Relaxed structures: amorphous Co75Fe14Y11

A learned potential made each cell by melting and quenching, and DFT then relaxed it at 0 K.

A cell of the glass, with its volume free (Co75Fe14Y11), relaxed in r2SCAN:
100
Lattice="10.913 0 0 0 10.913 0 0 0 10.913" pbc="T T T"
Co 0.064 1.378 0.25
Fe 3.575 5.779 0.529
Co 9.688 3.715 0.632
Co 0.35 8.132 0.633
Co 4.807 8.143 0.597
Co 2.659 1.27 0.879
Co 4.828 1.816 0.915
Fe 1.073 5.718 0.924
Co 7.247 7.413 0.927
Co 8.839 1.288 1.026
Co 9.646 6.337 1.31
Fe 1.161 3.166 1.516
Co 9.027 8.75 1.683
Co 2.505 9.643 1.663
Co 4.882 10.519 1.656
Co 7.747 5.074 1.86
Co 10.817 10.307 1.915
Co 3.525 3.718 1.96
Co 2.584 7.402 2.093
Co 6.687 1.214 2.289
Co 5.825 3.509 2.323
Co 8.234 2.975 2.619
Co 6.59 9.129 2.609
Co 1.407 0.891 2.699
Co 10.567 4.492 2.727
Co 10.289 1.836 2.794
Y 5.303 6.284 2.846
Fe 8.555 10.711 2.798
Co 2.107 5.313 3.089
Co 7.985 7.248 3.219
Co 4.229 9.037 3.268
Y 0.023 7.723 3.468
Y 4.055 1.272 3.569
Co 1.998 9.81 3.891
Fe 1.532 3.13 3.967
Co 8.828 5.274 3.99
Co 3.95 4.136 4.263
Co 10.404 10.492 4.448
Co 6.505 10.724 4.417
Co 8.507 1.218 4.65
Co 9.853 3.173 4.667
Co 8.335 9.062 4.653
Y 6.709 3.48 4.921
Co 5.908 8.383 4.853
Fe 1.414 0.887 5.059
Fe 0.295 5.231 5.058
Y 2.906 7.323 5.09
Co 7.138 6.495 5.322
Co 5.021 5.672 5.72
Co 9.395 7.007 5.661
Co 2.399 4.673 5.855
Fe 3.188 2.38 5.991
Co 0.66 2.958 6.204
Y 4.048 10.249 6.233
Co 9.297 4.883 6.443
Co 1.255 9.595 6.431
Co 8.314 10.619 6.437
Co 10.404 0.733 6.519
Co 6.444 1.03 6.483
Co 10.016 8.995 6.631
Fe 8.872 2.59 6.759
Co 7.587 8.227 6.881
Co 4.678 3.754 7.024
Fe 0.655 7.025 7.021
Fe 5.204 7.679 7.133
Co 1.842 1.027 7.343
Co 3.462 5.794 7.545
Co 6.692 2.803 7.795
Co 0.412 4.813 7.762
Co 2.716 7.961 7.934
Co 6.452 9.998 7.89
Y 6.836 5.455 7.963
Co 9.332 6.853 8.109
Fe 2.365 3.473 8.154
Co 0.034 2.356 8.324
Co 8.81 9.291 8.591
Co 0.097 10.744 8.609
Co 2.396 10.073 8.674
Y 4.527 1.432 8.846
Co 9.325 4.162 8.923
Y 8.624 1.156 9.019
Co 0.347 8.406 9.019
Co 4.661 9.15 9.029
Co 4.49 4.448 9.335
Co 6.879 7.81 9.33
Co 4.484 6.871 9.387
Co 2.159 5.75 9.465
Co 1.799 1.46 9.63
Co 10.73 6.076 9.864
Co 0.59 3.768 10.063
Co 8.299 5.71 10.384
Co 9.123 7.882 10.354
Fe 2.485 8.01 10.453
Fe 2.901 3.448 10.62
Co 3.682 10.433 10.642
Y 6.882 3.259 10.701
Co 9.849 10.091 10.678
Co 1.254 10.262 10.721
Co 5.925 5.816 10.895
Y 6.892 10.131 10.871

A cell of the glass, with its volume free (Co75Fe14Y11), relaxed in r2SCAN:
100
Lattice="10.9112 0 0 0 10.9112 0 0 0 10.9112" pbc="T T T"
Co 0.554 5.877 0.059
Y 9.53 10.478 0.144
Co 7.254 1.578 0.207
Y 1.74 8.433 0.367
Co 2.958 0.309 0.659
Co 4.962 2.145 0.773
Co 6.102 7.907 0.817
Co 9.457 2.432 0.873
Co 2.623 2.681 1.204
Co 6.626 3.825 1.242
Co 9.832 7.675 1.207
Co 9.466 4.891 1.377
Fe 2.546 5.318 1.559
Co 7.758 6.373 1.641
Co 0.582 3.801 1.795
Fe 5.182 5.838 1.884
Co 7.912 8.919 1.864
Y 5.623 10.508 1.973
Fe 4.033 7.987 2.093
Fe 8.205 0.841 2.253
Co 0.332 6.351 2.33
Co 4.412 3.703 2.429
Y 0.601 0.867 2.634
Co 2.814 9.888 2.699
Co 3.749 1.333 2.802
Co 0.663 8.754 2.872
Co 6.342 2.175 3
Co 8.912 3.1 2.99
Co 6.231 7.775 3.212
Co 9.532 9.586 3.311
Co 2.29 7.067 3.353
Co 2.24 2.99 3.59
Co 9.698 5.213 3.756
Co 8.5 7.378 3.789
Y 6.69 4.905 4.033
Co 1.21 5.069 4.091
Co 3.569 5 4.153
Co 7.211 9.634 4.235
Co 4.356 7.126 4.375
Co 10.851 3.174 4.512
Co 4.727 9.423 4.523
Co 5.624 0.658 4.623
Co 4.377 2.751 4.638
Co 10.853 7.302 4.562
Co 2.868 0.325 4.71
Co 2.272 8.893 4.809
Y 8.864 1.019 4.916
Co 0.225 9.973 5.076
Co 8.825 3.828 5.606
Fe 0.978 1.326 5.703
Fe 8.93 8.851 5.674
Fe 6.468 2.554 5.766
Co 8.713 6.236 5.899
Fe 2.104 3.564 6.006
Fe 10.824 5.254 6.113
Fe 4.664 4.365 6.366
Y 6.243 7.642 6.399
Y 2.583 6.493 6.543
Co 6.931 10.687 6.573
Fe 0.169 8.147 6.691
Co 3.782 9.253 6.675
Co 6.963 4.665 6.847
Co 1.764 10.326 6.948
Co 10.505 2.785 6.982
Y 4.021 1.289 7.054
Co 8.136 2.25 7.301
Co 9.128 7.314 7.835
Y 10.072 10.746 7.768
Co 1.005 4.336 8.053
Fe 9.205 4.529 8.067
Co 3.299 3.926 8.315
Fe 5.462 9.839 8.317
Co 1.331 1.986 8.388
Co 7.845 9.15 8.368
Co 1.554 8.569 8.495
Fe 4.849 5.743 8.61
Co 7.402 5.966 8.634
Co 0.295 6.392 8.589
Co 3.783 7.974 8.748
Co 7.371 0.602 8.812
Y 6.056 3.151 9.03
Co 3.234 10.363 9.025
Co 9.144 2.143 9.375
Co 6.014 7.774 9.364
Co 2.51 6.002 9.523
Co 10.367 8.309 9.593
Co 1.163 10.825 9.688
Co 3.206 1.961 9.869
Co 5.133 0.568 10.07
Co 10.521 3.898 10.051
Co 9.304 6.056 10.16
Co 1.871 3.908 10.293
Co 8.102 7.922 10.427
Co 8.172 4.072 10.459
Co 6.815 9.888 10.452
Co 6.422 5.721 10.689
Co 4.444 9.222 10.668
Co 0.68 1.859 10.816
Co 4.204 6.769 10.839
Co 4.173 4.327 10.864

A cell of the glass, with its volume free (Co75Fe14Y11), relaxed in r2SCAN:
100
Lattice="10.952 0 0 0 10.952 0 0 0 10.952" pbc="T T T"
Co 4.448 1.383 0.038
Co 8.709 7.757 0.048
Co 8.714 0.918 0.501
Co 4.058 4.268 0.532
Co 6.436 8.423 0.548
Y 0.239 9.387 0.518
Co 10.878 1.733 0.704
Fe 6.393 10.91 0.743
Co 2.17 2.814 0.753
Y 3.127 7.186 1.046
Co 6.583 2.352 1.098
Co 0.096 4.131 1.102
Co 4.558 9.599 1.248
Co 8.372 9.609 1.478
Co 6.149 4.593 1.597
Co 2.185 4.705 2.04
Y 2.505 0.542 2.114
Y 8.61 5.802 2.098
Co 0.399 6.542 2.053
Co 10.097 0.216 2.334
Co 4.369 2.799 2.298
Fe 9.524 2.78 2.395
Co 5.633 7.245 2.487
Co 7.725 0.767 2.586
Co 5.359 0.743 2.683
Co 9.757 8.223 2.773
Co 6.476 9.494 2.878
Co 4.418 5.118 2.962
Co 0.215 4.53 3.51
Co 0.487 1.994 3.664
Co 2.584 3.169 3.709
Y 6.97 3.106 3.909
Co 8.545 9.958 3.884
Co 7.548 7.654 3.981
Co 6.398 5.688 4.11
Co 9.244 1.259 4.309
Y 2.357 6.327 4.291
Y 4.175 9.621 4.35
Y 0.487 9.783 4.324
Co 10.52 6.714 4.391
Co 4.352 1.68 4.554
Co 6.703 0.493 4.869
Co 9.879 3.448 5.08
Co 4.383 4.154 5.131
Co 2.233 1.079 5.193
Fe 8.67 5.538 5.17
Fe 5.078 6.961 5.456
Co 9.193 8.324 5.473
Co 6.858 9.272 5.558
Fe 1.465 3.375 5.73
Co 10.885 1.277 6.055
Co 0.901 7.761 6.127
Co 8.943 10.731 6.081
Co 5.804 2.289 6.312
Co 6.509 4.672 6.323
Co 0.25 5.299 6.298
Co 8.381 2.149 6.392
Co 3.173 8.131 6.359
Co 4.536 0.118 6.721
Co 3.22 5.45 6.689
Fe 7.286 6.95 6.7
Co 2.045 10.307 6.716
Co 3.424 2.441 6.83
Co 10.716 9.493 7.125
Fe 9.818 6.969 7.219
Co 8.722 4.646 7.325
Co 5.63 8.928 7.383
Fe 6.903 0.333 7.476
Co 10.546 3.202 7.462
Fe 8.227 9.144 7.651
Co 1.434 1.668 7.821
Co 4.768 4.047 7.791
Co 4.857 6.741 7.779
Co 7.146 2.985 8.125
Co 1.855 4.258 8.062
Co 3.527 9.274 8.303
Co 5.151 1.741 8.535
Co 6.66 5.33 8.636
Co 3.261 0.557 8.693
Y 1.691 7.218 8.676
Y 9.763 0.776 8.774
Co 10.703 5.174 8.8
Co 1.22 10.075 8.895
Co 6.902 7.847 9.11
Fe 9.968 8.542 9.131
Co 8.678 6.35 9.186
Fe 3.193 2.931 9.496
Fe 3.954 5.487 9.527
Co 5.427 10.311 9.583
Co 0.604 3.053 9.732
Co 4.664 7.986 9.831
Co 6.986 1.371 9.879
Fe 7.897 9.929 9.999
Co 5.726 3.615 10.067
Co 1.673 0.964 10.302
Y 8.694 3.743 10.387
Co 3.015 9.879 10.507
Co 1.734 4.957 10.551
Fe 6.157 6.121 10.841
Co 10.665 6.362 10.831

A cell of the glass, with its volume free (Co75Fe14Y11), relaxed in r2SCAN:
100
Lattice="10.9423 0 0 0 10.9423 0 0 0 10.9423" pbc="T T T"
Co 5.893 3.527 0.126
Co 4.961 0.853 0.225
Co 9.436 5.133 0.202
Co 0.858 10.387 0.245
Co 1.328 8.18 0.461
Fe 0.237 1.775 0.559
Fe 9.863 9.014 0.731
Co 7.106 5.265 1.008
Y 8.476 2.678 1.14
Co 8.246 7.264 1.131
Co 4.109 2.679 1.324
Co 0.34 4.259 1.373
Y 7.307 10.349 1.363
Co 4.738 10.008 1.624
Co 10.532 6.806 1.667
Co 1.913 2.614 2.03
Fe 9.963 0.082 2.053
Co 5.013 4.851 2.081
Co 2.805 9.279 2.325
Co 1.294 0.364 2.433
Y 2.412 6.454 2.472
Co 3.551 0.845 2.745
Co 0.514 8.926 2.657
Co 9.515 4.825 2.79
Co 10.498 2.254 3.011
Y 5.657 7.518 3.091
Y 5.953 2.398 3.349
Co 7.217 5.096 3.336
Co 3.38 3.591 3.624
Co 1.164 4.21 3.608
Y 8.91 8.411 3.725
Co 8.413 0.744 3.761
Fe 10.907 6.249 4.061
Co 8.522 3.014 4.259
Co 4.958 5.299 4.384
Co 10.657 10.733 4.356
Co 3.21 8.46 4.543
Fe 1.32 1.779 4.553
Y 5.605 10.331 4.625
Co 2.233 10.522 4.593
Co 3.658 1.497 4.982
Fe 0.752 8.523 4.991
Co 10.623 3.606 5.102
Co 8.882 5.194 5.104
Co 6.957 6.577 5.376
Co 6.864 4.101 5.547
Co 9.876 1.519 5.646
Co 4.543 3.482 5.777
Co 8.336 10.614 5.809
Y 2.495 6.107 5.884
Co 9.741 7.066 6.013
Co 7.275 1.716 6.068
Co 2.05 3.41 6.133
Co 4.805 7.956 6.239
Co 7.438 8.551 6.281
Fe 3.522 10.156 6.624
Co 10.833 5.132 6.697
Co 10.031 9.266 6.651
Fe 0.73 10.939 6.685
Co 5.405 5.593 6.76
Co 5.025 1.428 6.953
Co 2.584 1.315 7.074
Co 8.736 3.297 7.113
Co 1.717 8.724 7.146
Co 5.896 10.129 7.414
Co 0.201 2.796 7.493
Co 7.738 5.515 7.479
Co 6.194 3.452 7.643
Co 9.551 0.723 7.793
Fe 3.756 4.111 7.857
Co 0.263 7.102 7.96
Fe 8.855 7.632 8.104
Fe 6.308 7.683 8.192
Co 8.111 9.893 8.216
Co 1.52 4.959 8.348
Co 3.943 6.514 8.308
Co 4.074 8.842 8.508
Fe 9.845 5.068 8.789
Co 4.122 0.344 8.922
Co 2.285 2.583 8.901
Co 2.028 10.297 8.889
Co 10.631 9.43 9.01
Y 7.023 1.281 9.142
Co 0.527 1.033 9.166
Co 5.689 5.144 9.185
Fe 2.149 7.559 9.341
Co 9.546 2.508 9.423
Co 4.567 2.586 9.49
Co 7.747 3.997 9.524
Fe 7.72 6.334 9.867
Co 5.815 9.818 9.856
Co 0.456 3.591 10.017
Co 7.953 8.738 10.12
Co 9.991 7.288 10.154
Co 9.519 0.187 10.383
Co 0.799 5.964 10.541
Y 3.121 4.621 10.731
Co 3.245 9.753 10.792
Co 2.586 1.244 10.916
Y 5.061 7.455 10.88
